Relaxed structures from a DFT study of gaseous V(vinyl)Cl3; name: trichloro(vinyl)vanadium

They can include metastable forms and fragments. An ion may have rearranged or come apart. Learned potentials proposed many of the starting structures.

The neutral form of V(vinyl)Cl3 (2 C, 3 Cl, 3 H and 1 V atoms, doublet), relaxed in ωB97X-D3(BJ):
9
pbc="F F F"
V 0.676 0.225 1.094
C -0.888 -0.555 -1.17
C -0.128 0.42 -0.676
H -1.083 -1.471 -0.622
H -1.349 -0.471 -2.152
H 0.062 1.335 -1.234
Cl 0.152 -1.667 1.97
Cl -0.197 1.858 2.148
Cl 2.756 0.327 0.641

The cation of V(vinyl)Cl3 (2 C, 3 Cl, 3 H and 1 V atoms, charge +1, triplet), relaxed in ωB97X-D3(BJ):
9
pbc="F F F"
V 0.397 0.052 1.327
C -0.513 -0.521 -0.945
C 0.406 0.45 -0.97
H -0.27 -1.564 -0.763
H -1.541 -0.27 -1.187
H 0.249 1.487 -1.241
Cl -0.472 -1.678 2.193
Cl -0.299 1.932 2.003
Cl 2.043 0.112 -0.417

The anion of V(vinyl)Cl3 (2 C, 3 Cl, 3 H and 1 V atoms, charge -1, triplet), relaxed in ωB97X-D3(BJ):
9
pbc="F F F"
V 0.703 0.239 1.119
C -0.946 -0.568 -1.252
C -0.171 0.373 -0.71
H -1.164 -1.495 -0.726
H -1.399 -0.463 -2.241
H 0 1.277 -1.304
Cl 0.114 -1.745 2.029
Cl -0.064 1.989 2.317
Cl 2.926 0.392 0.768

The neutral form of V(vinyl)Cl2 (2 C, 2 Cl, 3 H and 1 V atoms, triplet), relaxed in ωB97X-D3(BJ):
8
pbc="F F F"
V 0.308 -0.339 -1.021
C -0.072 0.142 1.138
C -0.805 0.713 0.19
H 0.747 -0.588 0.872
H -0.106 0.246 2.218
H -1.606 1.42 0.362
Cl -0.484 -2.232 -1.783
Cl 2.019 0.638 -1.977

The cation of V(vinyl)Cl2 (2 C, 2 Cl, 3 H and 1 V atoms, charge +1, doublet), relaxed in ωB97X-D3(BJ):
8
pbc="F F F"
V 0.636 -0.609 -0.671
C -0.284 0.314 1.107
C -0.688 0.62 -0.112
H 0.547 -0.433 1.28
H -0.625 0.673 2.075
H -1.447 1.294 -0.484
Cl -0.272 -2.268 -1.516
Cl 2.134 0.409 -1.679

The anion of V(vinyl)Cl2 (2 C, 2 Cl, 3 H and 1 V atoms, charge -1, quartet), relaxed in ωB97X-D3(BJ):
8
pbc="F F F"
V 0.275 -1.244 -0.949
C 0.088 1.135 0.967
C -0.527 0.036 0.506
H 1.051 1.455 0.568
H -0.33 1.779 1.748
H -1.493 -0.172 0.987
Cl 2.279 -0.454 -1.824
Cl -1.343 -2.535 -2.003
